Relaxed structures: P4/nmm NdSF(001) on Fd-3m Si(100)

1 cell of NdSF(001) on 1 of Si(100), with [010] along [011]; the film is strained by −2.3% and −2.3% in the plane and +2.7% along its normal. The learned potential PET-MAD placed the film on the substrate, for up to three pairs of terminations. DFT then relaxed up to 6 Å on each side of the interface, with the rest of the substrate held and the rest of the film rigid, and the same atoms of each slab alone.

The interface (6 F, 2 H, 6 Nd, 6 S and 17 Si atoms), relaxed in r2SCAN+rVV10:
37
Lattice="3.8403 0 0 0 3.8403 0 0 0 60.48" pbc="T T F"
H 1.923 1.659 7.926
H 1.915 3.691 9.076
Si 1.92 2.223 9.3
Si 3.839 1.895 10.591
Si 0 3.818 11.947
Si 1.92 0.002 13.303
Si 1.92 1.92 14.658
Si 0 1.92 16.016
Si 0 0 17.373
Si 1.92 0 18.731
Si 1.92 1.92 20.089
Si 0 1.92 21.447
Si 0 0 22.804
Si 1.92 0 24.162
Si 1.92 1.92 25.52
Si 0.004 1.892 26.889
Si 3.839 3.808 28.258
Si 1.918 3.757 29.643
Si 2.491 1.829 30.914
S 1.384 2.556 32.818
Nd 3.313 0.695 33.753
F 1.417 0.626 35.342
F 3.346 2.556 35.362
Nd 1.423 2.548 36.971
S 3.343 0.626 37.869
S 1.423 2.546 39.917
Nd 3.343 0.626 40.826
F 1.423 0.626 42.434
F 3.343 2.547 42.436
Nd 1.423 2.546 44.045
S 3.343 0.626 44.953
S 1.423 2.546 47.001
Nd 3.341 0.624 47.962
F 1.425 0.62 49.641
F 3.354 2.548 49.644
Nd 1.428 2.542 51.327
S 3.349 0.626 52.333

The strained slab of P4/nmm NdSF(001) alone (6 F, 6 Nd and 6 S atoms), relaxed in r2SCAN+rVV10:
18
Lattice="3.8403 0 0 0 3.8403 0 0 0 33.6" pbc="T T F"
S 1.465 2.435 7.139
Nd 3.385 0.514 8.129
F 1.47 0.512 9.737
F 3.389 2.431 9.737
Nd 1.472 2.43 11.343
S 3.393 0.508 12.251
S 1.473 2.428 14.3
Nd 3.393 0.508 15.208
F 1.473 0.507 16.816
F 3.394 2.428 16.819
Nd 1.473 2.428 18.427
S 3.393 0.508 19.335
S 1.473 2.428 21.383
Nd 3.391 0.505 22.344
F 1.476 0.502 24.023
F 3.405 2.429 24.026
Nd 1.479 2.424 25.709
S 3.4 0.508 26.715
